Relaxed structures: Amm2 BaTiO3(100) on P-4m2 AlInAs2(100) [zincblende (110)]

3 cells of BaTiO3(100) on 2 of AlInAs2(100), with [011] along [010]; the film is strained by +3.1% and −2.0% in the plane and +0.0% along its normal. The learned potential PET-MAD placed the film on the substrate, for up to three pairs of terminations. DFT then relaxed up to 6 Å on each side of the interface, with the rest of the substrate held and the rest of the film rigid, and the same atoms of each slab alone.

The strained slab of Amm2 BaTiO3(100) alone (15 Ba, 45 O and 15 Ti atoms), relaxed in r2SCAN+rVV10:
75
Lattice="4.1398 0 0 0 11.7964 0 0 0 32" pbc="T T F"
O 4.129 2.2 7.092
O 4.129 6.132 7.092
O 4.129 10.064 7.092
O 2.145 0.259 7.152
Ti 3.908 0.31 7.235
O 2.145 4.191 7.152
Ti 3.908 4.242 7.235
O 2.145 8.123 7.152
Ti 3.908 8.174 7.235
Ba 1.918 2.249 9.018
Ba 1.918 6.181 9.018
Ba 1.918 10.113 9.018
O 4.075 0.264 9.103
O 4.075 4.196 9.103
O 4.075 8.128 9.103
O 2.083 0.278 11.091
Ti 3.894 0.305 11.105
O 4.086 2.226 11.088
O 2.083 4.21 11.091
Ti 3.894 4.237 11.105
O 4.086 6.158 11.088
O 2.083 8.142 11.091
Ti 3.894 8.169 11.105
O 4.086 10.091 11.088
O 4.064 0.255 13.066
Ba 1.908 2.265 13.064
O 4.064 4.187 13.066
Ba 1.908 6.197 13.064
O 4.064 8.119 13.066
Ba 1.908 10.129 13.064
Ti 3.906 0.338 15.048
Ti 3.906 4.27 15.048
Ti 3.906 8.202 15.048
O 2.065 0.272 15.051
O 4.075 2.203 15.051
O 2.065 4.204 15.051
O 4.075 6.135 15.051
O 2.065 8.136 15.051
O 4.075 10.067 15.051
O 4.064 0.255 17.038
Ba 1.908 2.265 17.036
O 4.064 4.187 17.038
Ba 1.908 6.197 17.036
O 4.064 8.119 17.038
Ba 1.908 10.129 17.036
O 2.065 0.272 19.023
Ti 3.906 0.338 19.02
O 4.075 2.203 19.023
O 2.065 4.204 19.023
Ti 3.906 4.27 19.02
O 4.075 6.135 19.023
O 2.065 8.136 19.023
Ti 3.906 8.202 19.02
O 4.075 10.067 19.023
O 4.067 0.262 20.988
Ba 1.906 2.254 20.979
O 4.067 4.194 20.988
Ba 1.906 6.186 20.979
O 4.067 8.126 20.988
Ba 1.906 10.118 20.979
O 2.047 0.272 23.026
Ti 3.912 0.277 23.026
O 4.067 2.234 23.001
O 2.047 4.204 23.026
Ti 3.912 4.209 23.026
O 4.067 6.167 23.001
O 2.047 8.136 23.026
Ti 3.912 8.141 23.026
O 4.067 10.099 23.001
O 4.082 0.269 24.914
Ba 1.886 2.24 24.868
O 4.082 4.201 24.914
Ba 1.886 6.172 24.868
O 4.082 8.133 24.914
Ba 1.886 10.104 24.868

The interface (12 Al, 24 As, 15 Ba, 12 In, 45 O and 15 Ti atoms), relaxed in r2SCAN+rVV10:
123
Lattice="4.1398 0 0 0 11.7964 0 0 0 57.6" pbc="T T F"
As 4.136 1.471 7.139
As 4.136 7.369 7.139
Al 2.066 2.555 7.882
Al 2.066 8.454 7.882
In 0.002 0.035 9.371
In 0.002 5.933 9.371
As 2.07 4.321 9.55
As 2.07 10.22 9.55
As 0 1.577 11.537
As 0 7.475 11.537
Al 2.07 2.933 11.592
Al 2.07 8.831 11.592
In 0 0 13.635
As 2.07 4.297 13.635
In 0 5.898 13.635
As 2.07 10.195 13.635
As 0 1.601 15.705
Al 2.07 2.949 15.705
As 0 7.499 15.705
Al 2.07 8.847 15.705
In 0 0 17.775
As 2.07 4.297 17.775
In 0 5.898 17.775
As 2.07 10.195 17.775
As 0 1.601 19.845
Al 2.07 2.949 19.845
As 0 7.499 19.845
Al 2.07 8.847 19.845
In 0 0 21.914
As 2.07 4.297 21.914
In 0 5.898 21.914
As 2.07 10.195 21.914
As 0 1.601 23.984
Al 2.07 2.949 23.984
As 0 7.499 23.984
Al 2.07 8.847 23.984
As 2.077 4.412 25.96
In 0 11.739 26.029
In 0.007 5.994 26.133
As 2.07 10.124 26.088
As 0.001 1.742 27.955
Al 2.068 3.06 27.975
Al 2.073 8.778 28.195
As 0.002 7.41 28.375
In 0.064 11.763 29.786
As 2.135 10.31 30.088
As 2.052 3.987 30.208
In 4.116 5.548 30.341
O 0.017 6.545 32.368
O 2.033 0.781 32.567
Ti 1.831 2.618 32.68
O 0.065 2.72 32.678
Ti 1.82 10.435 32.715
O 0.058 10.535 32.718
Ti 1.883 6.577 32.828
O 2.019 8.56 32.752
O 2.045 4.767 32.876
Ba 3.987 0.709 34.55
Ba 4.01 4.598 34.625
Ba 3.985 8.6 34.624
O 2.018 2.675 34.658
O 1.957 6.685 34.656
O 2.03 10.579 34.665
O 2.022 0.735 36.646
Ti 1.841 2.636 36.62
O 0.018 2.685 36.632
O 2.018 4.689 36.632
O 0.006 6.623 36.64
O 2.02 8.6 36.647
O 0.018 10.547 36.63
Ti 1.838 10.53 36.634
Ti 1.826 6.59 36.689
Ba 3.984 0.7 38.617
O 2 2.71 38.619
Ba 3.984 4.632 38.617
O 2 6.642 38.619
Ba 3.984 8.564 38.617
O 2 10.575 38.619
O 2.011 0.763 40.604
Ti 1.842 2.627 40.6
O 0.001 2.693 40.604
O 2.011 4.695 40.604
O 0.001 6.626 40.604
Ti 1.842 6.56 40.6
O 2.011 8.627 40.604
Ti 1.842 10.492 40.6
O 0.001 10.558 40.604
Ba 3.984 0.7 42.588
O 2 2.71 42.591
Ba 3.984 4.632 42.588
O 2 6.642 42.591
Ba 3.984 8.564 42.588
O 2 10.575 42.591
O 2.011 0.763 44.576
Ti 1.842 2.627 44.572
O 0.001 2.693 44.575
O 2.011 4.695 44.576
O 0.001 6.626 44.575
Ti 1.842 6.56 44.572
O 2.011 8.627 44.576
Ti 1.842 10.492 44.572
O 0.001 10.558 44.575
Ba 3.982 0.712 46.532
O 2.004 2.703 46.541
Ba 3.982 4.644 46.532
O 2.004 6.635 46.541
Ba 3.982 8.576 46.532
O 2.004 10.568 46.541
O 2.003 0.731 48.553
Ti 1.848 2.688 48.578
O 4.123 2.694 48.578
O 2.003 4.663 48.553
Ti 1.848 6.621 48.578
O 4.123 6.626 48.578
O 2.003 8.595 48.553
Ti 1.848 10.553 48.578
O 4.123 10.558 48.578
Ba 3.962 0.725 50.421
Ba 3.962 4.658 50.421
Ba 3.962 8.59 50.421
O 2.018 2.696 50.467
O 2.018 6.628 50.467
O 2.018 10.561 50.467

The interface (12 Al, 24 As, 15 Ba, 12 In, 45 O and 15 Ti atoms), relaxed in r2SCAN+rVV10:
123
Lattice="4.1398 0 0 0 11.7964 0 0 0 57.6" pbc="T T F"
As 2.068 4.077 6.639
As 2.068 9.975 6.639
In 4.138 5.458 7.293
In 4.138 11.357 7.293
Al 2.072 2.947 8.82
Al 2.072 8.846 8.82
As 0.001 1.599 8.884
As 0.001 7.498 8.884
As 2.074 4.267 10.942
As 2.074 10.165 10.942
In 0.004 5.884 10.98
In 0.004 11.782 10.98
As 0 1.601 13.026
Al 2.07 2.949 13.026
As 0 7.499 13.026
Al 2.07 8.847 13.026
In 0 0 15.096
As 2.07 4.297 15.096
In 0 5.898 15.096
As 2.07 10.195 15.096
As 0 1.601 17.166
Al 2.07 2.949 17.166
As 0 7.499 17.166
Al 2.07 8.847 17.166
In 0 0 19.235
As 2.07 4.297 19.235
In 0 5.898 19.235
As 2.07 10.195 19.235
As 0 1.601 21.305
Al 2.07 2.949 21.305
As 0 7.499 21.305
Al 2.07 8.847 21.305
In 0 0 23.375
As 2.07 4.297 23.375
In 0 5.898 23.375
As 2.07 10.195 23.375
Al 2.071 2.942 25.425
Al 2.071 8.834 25.425
As 0.001 1.583 25.474
As 0.001 7.466 25.482
As 2.072 4.29 27.498
As 2.072 10.246 27.464
In 0.002 0.055 27.632
In 0.002 5.904 27.625
Al 2.075 8.486 29.134
Al 2.072 2.501 29.157
As 0.005 7.389 29.804
As 0.002 1.417 29.916
O 2.13 1.135 33.129
O 2.129 5.029 33.136
O 2.13 9.005 33.095
Ba 4.085 10.966 33.117
Ba 4.09 3.085 33.165
Ba 4.091 6.995 33.176
O 0.103 1.114 35.018
Ti 1.971 1.11 35.004
O 0.104 5.042 35.035
Ti 1.971 5.037 35.014
O 2.12 7.025 35.035
O 0.107 8.993 35.005
Ti 1.968 8.986 34.985
O 2.13 10.954 35.033
O 2.125 3.085 35.06
Ba 4.106 7.009 37.047
O 2.121 8.997 37.046
Ba 4.106 10.933 37.045
O 2.123 1.127 37.056
Ba 4.107 3.067 37.054
O 2.125 5.067 37.056
O 0.123 1.121 39.013
Ti 1.964 1.055 39.01
O 2.133 3.122 39.013
Ti 1.964 4.987 39.01
O 0.123 5.053 39.013
O 2.133 7.054 39.013
Ti 1.964 8.919 39.01
O 0.123 8.985 39.013
O 2.133 10.986 39.013
O 2.123 1.138 41
Ba 4.106 3.06 40.998
O 2.123 5.07 41
Ba 4.106 6.992 40.998
O 2.123 9.002 41
Ba 4.106 10.924 40.998
O 0.123 1.121 42.985
Ti 1.964 1.055 42.982
O 2.133 3.122 42.985
Ti 1.964 4.987 42.982
O 0.123 5.053 42.985
O 2.133 7.054 42.985
Ti 1.964 8.919 42.982
O 0.123 8.985 42.985
O 2.133 10.986 42.985
O 2.123 1.138 44.972
Ba 4.106 3.06 44.97
O 2.123 5.07 44.972
Ba 4.106 6.992 44.97
O 2.123 9.002 44.972
Ba 4.106 10.924 44.97
O 0.147 1.119 46.945
Ti 1.953 1.074 46.929
O 2.149 3.11 46.948
Ti 1.953 5.006 46.929
O 0.147 5.051 46.945
O 2.149 7.042 46.948
Ti 1.953 8.938 46.929
O 0.147 8.984 46.945
O 2.149 10.974 46.948
O 2.133 1.131 48.932
O 2.133 5.063 48.932
O 2.133 8.995 48.932
Ba 4.114 3.071 49.018
Ba 4.114 7.003 49.018
Ba 4.114 10.935 49.018
Ti 1.964 1.071 50.805
Ti 1.964 5.003 50.805
Ti 1.964 8.935 50.805
O 0.203 1.136 50.892
O 0.203 5.068 50.892
O 0.203 9 50.892
O 2.188 3.134 50.96
O 2.188 7.066 50.96
O 2.188 10.999 50.96

The strained slab of Amm2 BaTiO3(100) alone (15 Ba, 45 O and 15 Ti atoms), relaxed in r2SCAN+rVV10:
75
Lattice="4.1398 0 0 0 11.7964 0 0 0 32" pbc="T T F"
O 2.139 1.123 7.075
Ba 4.092 3.079 7.126
O 2.139 5.056 7.075
Ba 4.091 7.012 7.125
O 2.139 8.987 7.075
Ba 4.094 10.945 7.126
O 0.109 1.116 8.973
Ti 1.977 1.108 8.967
O 2.131 3.089 8.995
O 0.109 5.048 8.973
Ti 1.976 5.04 8.966
O 2.131 7.021 8.995
O 0.109 8.981 8.973
Ti 1.976 8.972 8.966
O 2.131 10.953 8.995
O 2.128 1.131 10.999
Ba 4.111 3.069 11.017
O 2.128 5.062 10.999
Ba 4.11 7.001 11.017
O 2.128 8.995 10.999
Ba 4.11 10.933 11.017
O 0.128 1.119 12.973
Ti 1.969 1.053 12.97
O 2.138 3.121 12.974
Ti 1.969 4.986 12.97
O 0.128 5.052 12.973
O 2.138 7.053 12.974
Ti 1.969 8.918 12.97
O 0.128 8.984 12.973
O 2.138 10.985 12.974
O 2.127 1.136 14.96
Ba 4.111 3.058 14.958
O 2.127 5.068 14.96
Ba 4.111 6.99 14.958
O 2.127 9.001 14.96
Ba 4.111 10.922 14.958
O 0.128 1.119 16.945
Ti 1.969 1.053 16.942
O 2.138 3.121 16.945
Ti 1.969 4.986 16.942
O 0.128 5.052 16.945
O 2.138 7.053 16.945
Ti 1.969 8.918 16.942
O 0.128 8.984 16.945
O 2.138 10.985 16.945
O 2.127 1.136 18.932
Ba 4.111 3.058 18.93
O 2.127 5.068 18.932
Ba 4.111 6.99 18.93
O 2.127 9.001 18.932
Ba 4.111 10.922 18.93
O 0.152 1.118 20.906
Ti 1.958 1.073 20.889
O 2.154 3.109 20.909
Ti 1.958 5.005 20.889
O 0.152 5.05 20.906
O 2.154 7.041 20.909
Ti 1.958 8.937 20.889
O 0.152 8.982 20.906
O 2.154 10.973 20.909
O 2.138 1.129 22.892
O 2.138 5.062 22.892
O 2.138 8.994 22.892
Ba 4.118 3.07 22.978
Ba 4.118 7.002 22.978
Ba 4.118 10.934 22.978
Ti 1.969 1.069 24.765
Ti 1.969 5.002 24.765
Ti 1.969 8.934 24.765
O 0.208 1.134 24.852
O 2.193 3.133 24.92
O 0.208 5.067 24.852
O 2.193 7.065 24.92
O 0.208 8.999 24.852
O 2.193 10.997 24.92
